Relaxed structures from a DFT study of H2O2 adsorbed on fluorinated monoclinic ZrO2(-111), with 18.0 F per nm²

They can include metastable forms and reference structures, such as a clean host or a free molecule. Learned potentials proposed many of the starting structures, and made any amorphous part.

A slab (F48H2O50Zr36), relaxed in r2SCAN+rVV10 with the first 48 atoms held:
136
Lattice="11.9703 0 0 -4.9808 11.1149 0 0 0 28" pbc="T T F"
F 9.416 1.998 5.005
F 3.769 5.708 5.004
F -1.879 9.416 5
F 6.556 1.361 5.582
F 0.907 5.067 5.582
F 7.224 8.771 5.582
F 2.499 2.95 5.812
F 8.819 6.657 5.812
F 3.168 10.36 5.813
F -0.054 2.424 5.918
F 6.268 6.127 5.92
F 0.618 9.832 5.919
F 1.662 0.015 6.116
F 7.983 3.722 6.116
F 2.332 7.427 6.116
F 10.669 0.321 6.457
F 5.018 4.027 6.457
F -0.633 7.733 6.457
Zr 9.733 2.516 6.792
Zr 4.082 6.221 6.792
Zr -1.568 9.925 6.79
O 4.276 0.652 6.855
O -1.375 4.358 6.854
O 4.945 8.062 6.856
Zr 6.382 0.217 7.083
Zr 0.731 3.923 7.081
Zr 7.05 7.628 7.082
Zr 3.832 2.529 7.253
Zr -1.818 6.235 7.253
Zr 4.502 9.94 7.253
F 8.421 0.907 7.529
F 2.77 4.612 7.528
F -2.88 8.319 7.529
Zr 0.495 0.382 7.725
Zr 6.815 4.087 7.724
Zr 1.165 7.793 7.724
F 1.828 2.098 7.913
F 8.149 5.802 7.914
F 2.499 9.507 7.915
O 5.924 2.207 7.965
O 0.273 5.912 7.965
O 6.593 9.617 7.966
O -0.662 2.122 8.224
O 5.658 5.827 8.225
O 0.008 9.533 8.225
O 8.57 3.279 8.473
O 2.92 6.984 8.473
O -2.73 10.69 8.473
O 3.851 2.964 9.211
O -1.798 6.665 9.203
O 4.524 10.378 9.193
O 6.652 0.246 9.514
O 1.018 3.957 9.543
O 7.329 7.651 9.519
O 0.223 0.289 9.841
O 6.54 3.994 9.844
O 0.9 7.694 9.841
Zr -0.11 5.735 10.148
Zr 6.234 9.429 10.126
Zr 5.551 2.025 10.151
O 4.252 0.459 10.318
Zr -0.276 2.374 10.344
O -1.404 4.169 10.305
Zr 6.041 6.071 10.336
O 4.915 7.875 10.297
Zr 0.383 9.774 10.323
Zr 8.608 3.536 10.544
Zr 2.968 7.252 10.525
O -1.585 9.146 10.537
Zr -2.697 10.944 10.54
O 9.733 1.737 10.573
O 4.068 5.441 10.564
Zr 8.428 0.179 10.737
Zr 2.796 3.859 10.776
Zr -2.858 7.584 10.767
O 1.782 1.901 11.037
O 8.109 5.606 11.024
O 2.446 9.321 11.022
O 7.327 1.958 11.366
O 1.675 5.668 11.408
O -3.986 9.363 11.377
O 4.463 2.9 11.733
O -1.143 6.657 11.706
O 5.136 10.325 11.674
O -0.22 2.699 12.405
O 6.086 6.379 12.386
O 0.39 9.979 12.395
O 2.636 0.043 12.637
O 8.962 3.773 12.67
O 3.279 7.484 12.66
F 0.14 0.127 12.947
O -3.258 7.4 12.908
O 3.071 11.099 12.884
O 2.4 3.668 12.958
F 6.492 3.82 12.962
Zr 1.506 1.798 13.14
Zr 7.821 5.532 13.116
Zr 2.158 9.244 13.125
F 0.84 7.479 13.225
F 5.605 1.241 13.372
F 6.199 8.697 13.359
F -0.09 5.09 13.495
Zr 2.061 5.692 13.611
Zr 5.14 10.762 13.622
Zr 4.551 3.347 13.731
Zr -1.221 7.089 13.73
Zr 7.658 1.974 13.779
O 4.105 5.261 13.77
Zr -3.72 9.418 13.771
O 9.772 1.55 13.932
O -1.643 9.003 14.008
Zr -1.389 3.416 14.124
Zr 4.922 7.101 14.135
Zr -0.751 10.801 14.096
F 3.333 1.773 14.342
F -2.421 5.542 14.432
F 3.944 9.256 14.421
F 6.646 5.863 14.747
F 0.387 2.232 14.769
F 1.039 9.676 14.756
F -2.985 10.937 14.941
F 6.049 2.859 15.049
F 8.504 3.384 15.023
F 2.861 7.046 14.995
F 6.483 10.364 15.06
F 7.604 0.777 15.27
F 1.667 4.763 15.289
F 8.096 8.25 15.268
F -0.289 6.896 15.395
F 4.499 0.169 15.906
F -1.065 3.895 15.921
F 5.312 7.653 15.897
O 3.799 3.62 15.953
H 2.878 3.985 15.996
O 4.548 4.764 16.434
H 5.213 4.313 16.978

A slab (F48H2O50Zr36), relaxed in r2SCAN+rVV10 with the first 48 atoms held:
136
Lattice="11.9703 0 0 -4.9808 11.1149 0 0 0 28" pbc="T T F"
F 9.416 1.998 5.005
F 3.769 5.708 5.004
F -1.879 9.416 5
F 6.556 1.361 5.582
F 0.907 5.067 5.582
F 7.224 8.771 5.582
F 2.499 2.95 5.812
F 8.819 6.657 5.812
F 3.168 10.36 5.813
F -0.054 2.424 5.918
F 6.268 6.127 5.92
F 0.618 9.832 5.919
F 1.662 0.015 6.116
F 7.983 3.722 6.116
F 2.332 7.427 6.116
F 10.669 0.321 6.457
F 5.018 4.027 6.457
F -0.633 7.733 6.457
Zr 9.733 2.516 6.792
Zr 4.082 6.221 6.792
Zr -1.568 9.925 6.79
O 4.276 0.652 6.855
O -1.375 4.358 6.854
O 4.945 8.062 6.856
Zr 6.382 0.217 7.083
Zr 0.731 3.923 7.081
Zr 7.05 7.628 7.082
Zr 3.832 2.529 7.253
Zr -1.818 6.235 7.253
Zr 4.502 9.94 7.253
F 8.421 0.907 7.529
F 2.77 4.612 7.528
F -2.88 8.319 7.529
Zr 0.495 0.382 7.725
Zr 6.815 4.087 7.724
Zr 1.165 7.793 7.724
F 1.828 2.098 7.913
F 8.149 5.802 7.914
F 2.499 9.507 7.915
O 5.924 2.207 7.965
O 0.273 5.912 7.965
O 6.593 9.617 7.966
O -0.662 2.122 8.224
O 5.658 5.827 8.225
O 0.008 9.533 8.225
O 8.57 3.279 8.473
O 2.92 6.984 8.473
O -2.73 10.69 8.473
O 3.852 2.959 9.203
O -1.796 6.673 9.193
O 4.521 10.375 9.211
O 6.669 0.252 9.543
O 1.009 3.946 9.519
O 7.322 7.656 9.515
O 0.22 0.289 9.844
O 6.55 3.989 9.842
O 0.893 7.699 9.841
Zr 5.541 2.03 10.149
Zr -0.086 5.724 10.125
Zr 6.22 9.435 10.152
O 4.247 0.464 10.306
Zr -0.279 2.366 10.336
O -1.405 4.17 10.296
Zr 6.033 6.069 10.323
O 4.921 7.869 10.318
Zr 0.394 9.784 10.345
Zr 8.619 3.547 10.524
O 4.066 5.441 10.537
Zr 2.953 7.239 10.541
Zr -2.693 10.946 10.543
O 9.718 1.736 10.564
O -1.568 9.147 10.574
Zr -2.873 7.589 10.737
Zr 8.446 0.154 10.777
Zr 2.792 3.879 10.767
O 1.789 1.902 11.025
O 8.097 5.616 11.022
O 2.451 9.311 11.038
O 7.326 1.963 11.409
O 1.664 5.658 11.377
O -3.973 9.368 11.366
O 4.508 2.952 11.706
O -1.184 6.62 11.673
O 5.133 10.31 11.733
O -0.234 2.674 12.386
O 6.04 6.273 12.395
O 0.45 10.109 12.406
O 3.305 7.452 12.637
O 2.642 0.068 12.67
O 8.93 3.779 12.66
O 2.393 3.695 12.909
O -3.249 7.394 12.883
F 0.81 7.537 12.946
F 0.172 0.115 12.963
O 3.069 11.078 12.959
Zr 1.501 1.827 13.116
Zr 7.809 5.539 13.125
Zr 2.176 9.207 13.141
F 6.49 3.774 13.226
F -0.121 4.992 13.359
F 6.275 8.65 13.371
F 5.56 1.386 13.496
Zr 7.712 1.987 13.611
Zr -1.18 7.058 13.622
Zr 4.429 3.384 13.73
Zr 5.221 10.757 13.731
O 9.756 1.556 13.772
Zr 1.931 5.713 13.77
Zr -3.643 9.384 13.778
O -1.529 8.96 13.931
O 4.007 5.298 14.008
Zr -1.398 3.397 14.134
Zr 4.9 7.096 14.095
Zr -0.72 10.826 14.124
F 4.003 9.183 14.342
F 3.23 1.837 14.433
F -2.376 5.551 14.421
F 0.326 2.159 14.747
F 6.69 5.972 14.755
F 1.056 9.641 14.77
F 2.664 7.234 14.939
F 8.511 3.342 14.995
F 6.718 10.268 15.049
F -2.797 10.794 15.023
F 0.163 6.66 15.059
F 7.316 1.06 15.29
F 1.775 4.546 15.268
F 8.274 8.186 15.27
F 5.36 3.192 15.396
F 4.585 0.19 15.921
F -1.009 3.947 15.897
F 5.167 7.576 15.907
H 8.526 0.282 15.996
O 4.466 11.028 15.953
O 10.199 1.054 16.436
H 10.86 0.6 16.983

A slab (F48H2O50Zr36), relaxed in r2SCAN+rVV10 with the first 48 atoms held:
136
Lattice="11.9703 0 0 -4.9808 11.1149 0 0 0 28" pbc="T T F"
F 9.416 1.998 5.005
F 3.769 5.708 5.004
F -1.879 9.416 5
F 6.556 1.361 5.582
F 0.907 5.067 5.582
F 7.224 8.771 5.582
F 2.499 2.95 5.812
F 8.819 6.657 5.812
F 3.168 10.36 5.813
F -0.054 2.424 5.918
F 6.268 6.127 5.92
F 0.618 9.832 5.919
F 1.662 0.015 6.116
F 7.983 3.722 6.116
F 2.332 7.427 6.116
F 10.669 0.321 6.457
F 5.018 4.027 6.457
F -0.633 7.733 6.457
Zr 9.733 2.516 6.792
Zr 4.082 6.221 6.792
Zr -1.568 9.925 6.79
O 4.276 0.652 6.855
O -1.375 4.358 6.854
O 4.945 8.062 6.856
Zr 6.382 0.217 7.083
Zr 0.731 3.923 7.081
Zr 7.05 7.628 7.082
Zr 3.832 2.529 7.253
Zr -1.818 6.235 7.253
Zr 4.502 9.94 7.253
F 8.421 0.907 7.529
F 2.77 4.612 7.528
F -2.88 8.319 7.529
Zr 0.495 0.382 7.725
Zr 6.815 4.087 7.724
Zr 1.165 7.793 7.724
F 1.828 2.098 7.913
F 8.149 5.802 7.914
F 2.499 9.507 7.915
O 5.924 2.207 7.965
O 0.273 5.912 7.965
O 6.593 9.617 7.966
O -0.662 2.122 8.224
O 5.658 5.827 8.225
O 0.008 9.533 8.225
O 8.57 3.279 8.473
O 2.92 6.984 8.473
O -2.73 10.69 8.473
O 3.851 2.968 9.194
O -1.799 6.671 9.214
O 4.524 10.371 9.196
O 6.654 0.238 9.504
O 1 3.956 9.522
O 7.338 7.656 9.536
O 0.226 0.284 9.839
O 6.545 3.997 9.838
O 0.891 7.7 9.844
Zr 5.559 2.019 10.121
Zr 6.226 9.427 10.129
Zr -0.107 5.738 10.161
O 4.248 0.464 10.3
Zr -0.283 2.365 10.327
O -1.401 4.165 10.322
Zr 6.043 6.073 10.337
O 4.92 7.873 10.304
Zr 0.387 9.773 10.334
Zr 8.604 3.531 10.539
Zr 2.957 7.246 10.545
Zr -2.689 10.955 10.532
O 9.722 1.732 10.552
O 4.077 5.444 10.565
O -1.579 9.15 10.565
Zr 8.422 0.177 10.743
Zr 2.774 3.887 10.741
Zr -2.853 7.577 10.792
O 1.774 1.91 11.027
O 8.111 5.604 11.039
O 2.449 9.319 11.03
O 7.314 1.952 11.354
O 1.68 5.672 11.375
O -3.972 9.366 11.398
O 4.48 2.926 11.673
O -1.185 6.632 11.746
O 5.144 10.342 11.677
O -0.264 2.612 12.398
O 6.084 6.353 12.398
O 0.426 10.063 12.396
O 2.648 0.087 12.648
O 8.96 3.726 12.651
O 3.327 7.501 12.665
O 8.05 0 12.896
O 2.411 3.683 12.881
F 0.169 0.112 12.959
F 6.494 3.813 12.959
O -3.26 7.392 12.962
F 0.843 7.532 12.983
Zr 1.51 1.827 13.139
Zr 7.834 5.519 13.128
Zr 2.179 9.242 13.135
F -0.049 4.95 13.345
F 5.558 1.286 13.354
F 6.216 8.72 13.368
Zr 4.498 3.357 13.618
Zr 5.148 10.777 13.632
Zr -3.69 9.426 13.699
Zr 7.606 1.99 13.79
Zr 1.989 5.667 13.787
Zr -1.11 7.081 13.758
O -1.609 8.983 13.914
O 9.705 1.546 14.024
O 4.107 5.245 13.951
Zr -1.405 3.377 14.062
Zr 4.924 7.102 14.11
Zr -0.74 10.813 14.092
F -2.307 5.469 14.323
F 3.304 1.86 14.42
F 3.948 9.29 14.435
F 0.986 9.56 14.747
F 0.342 2.2 14.753
F 6.7 5.907 14.758
F 8.412 3.453 14.99
F 0.396 6.523 15.041
F 2.849 7.108 15.002
F -2.907 10.869 14.95
F 5.851 2.946 15.058
F 6.454 10.436 15.082
F 7.432 0.818 15.277
F 1.928 4.451 15.261
F 8.011 8.374 15.303
F 4.558 0.174 15.889
F -1.028 3.99 15.854
F 5.285 7.636 15.884
O -1.728 7.403 15.979
H -2.645 7.736 16.088
H -1.356 5.608 16.564
O -1.635 6.42 17.035

A slab (F48H2O50Zr36), relaxed in r2SCAN+rVV10 with the first 48 atoms held:
136
Lattice="11.9703 0 0 -4.9808 11.1149 0 0 0 28" pbc="T T F"
F 9.416 1.998 5.005
F 3.769 5.708 5.004
F -1.879 9.416 5
F 6.556 1.361 5.582
F 0.907 5.067 5.582
F 7.224 8.771 5.582
F 2.499 2.95 5.812
F 8.819 6.657 5.812
F 3.168 10.36 5.813
F -0.054 2.424 5.918
F 6.268 6.127 5.92
F 0.618 9.832 5.919
F 1.662 0.015 6.116
F 7.983 3.722 6.116
F 2.332 7.427 6.116
F 10.669 0.321 6.457
F 5.018 4.027 6.457
F -0.633 7.733 6.457
Zr 9.733 2.516 6.792
Zr 4.082 6.221 6.792
Zr -1.568 9.925 6.79
O 4.276 0.652 6.855
O -1.375 4.358 6.854
O 4.945 8.062 6.856
Zr 6.382 0.217 7.083
Zr 0.731 3.923 7.081
Zr 7.05 7.628 7.082
Zr 3.832 2.529 7.253
Zr -1.818 6.235 7.253
Zr 4.502 9.94 7.253
F 8.421 0.907 7.529
F 2.77 4.612 7.528
F -2.88 8.319 7.529
Zr 0.495 0.382 7.725
Zr 6.815 4.087 7.724
Zr 1.165 7.793 7.724
F 1.828 2.098 7.913
F 8.149 5.802 7.914
F 2.499 9.507 7.915
O 5.924 2.207 7.965
O 0.273 5.912 7.965
O 6.593 9.617 7.966
O -0.662 2.122 8.224
O 5.658 5.827 8.225
O 0.008 9.533 8.225
O 8.57 3.279 8.473
O 2.92 6.984 8.473
O -2.73 10.69 8.473
O 3.853 2.966 9.194
O -1.799 6.669 9.212
O 4.522 10.372 9.201
O 6.658 0.241 9.515
O 1.002 3.95 9.521
O 7.337 7.66 9.539
O 0.228 0.285 9.84
O 6.545 3.996 9.84
O 0.891 7.7 9.844
Zr 5.565 2.019 10.123
Zr 6.212 9.437 10.144
Zr -0.102 5.734 10.159
O 4.247 0.466 10.298
Zr -0.284 2.364 10.325
O -1.398 4.165 10.324
Zr 6.044 6.079 10.341
O 4.915 7.873 10.3
Zr 0.39 9.775 10.335
O 9.719 1.736 10.543
Zr 8.603 3.533 10.539
Zr 2.957 7.244 10.546
Zr -2.685 10.957 10.523
O 4.082 5.442 10.574
O -1.583 9.149 10.565
Zr 2.776 3.884 10.741
Zr 8.438 0.174 10.764
Zr -2.853 7.57 10.778
O 1.775 1.906 11.033
O 8.106 5.608 11.039
O 2.451 9.316 11.028
O 7.316 1.954 11.369
O 1.681 5.666 11.37
O -3.976 9.371 11.402
O 4.475 2.921 11.673
O -1.181 6.626 11.738
O 5.162 10.35 11.699
O -0.274 2.576 12.399
O 6.101 6.405 12.402
O 0.421 10.068 12.391
O 2.627 0.065 12.649
O 8.958 3.742 12.641
O 3.318 7.493 12.666
O 2.405 3.677 12.883
F 6.476 3.836 12.948
O 3.058 11.109 12.909
O -3.242 7.389 12.959
F 0.843 7.523 12.988
F 0.159 0.077 13.139
Zr 1.496 1.82 13.142
Zr 7.83 5.52 13.135
Zr 2.168 9.238 13.127
F -0.045 4.937 13.335
F 5.546 1.288 13.353
F 6.228 8.786 13.477
Zr 4.485 3.359 13.617
Zr -3.616 9.412 13.629
Zr 5.104 10.786 13.71
Zr 7.591 2.007 13.781
Zr 1.997 5.663 13.786
Zr -1.1 7.066 13.75
O 4.119 5.254 13.927
O -1.566 8.976 13.894
O 9.671 1.582 14.007
Zr -1.413 3.384 14.064
Zr 4.924 7.12 14.122
Zr -0.733 10.821 14.112
F -2.304 5.467 14.317
F 3.297 1.849 14.414
F 3.904 9.256 14.441
F 0.985 9.572 14.749
F 0.349 2.245 14.758
F 6.705 5.931 14.762
F 8.37 3.5 14.966
F 0.387 6.5 15.046
F 2.843 7.087 15.011
F -2.882 10.843 14.953
F 5.838 2.953 15.052
F 7.428 0.837 15.273
F 1.96 4.448 15.263
F 7.994 8.48 15.295
F 6.12 10.588 15.33
F 4.572 0.188 15.904
F -1.063 3.987 15.864
O -1.765 7.415 15.949
F 5.256 7.605 15.912
H -2.664 7.802 16.04
H -1.414 5.623 16.554
O -1.77 6.419 16.999
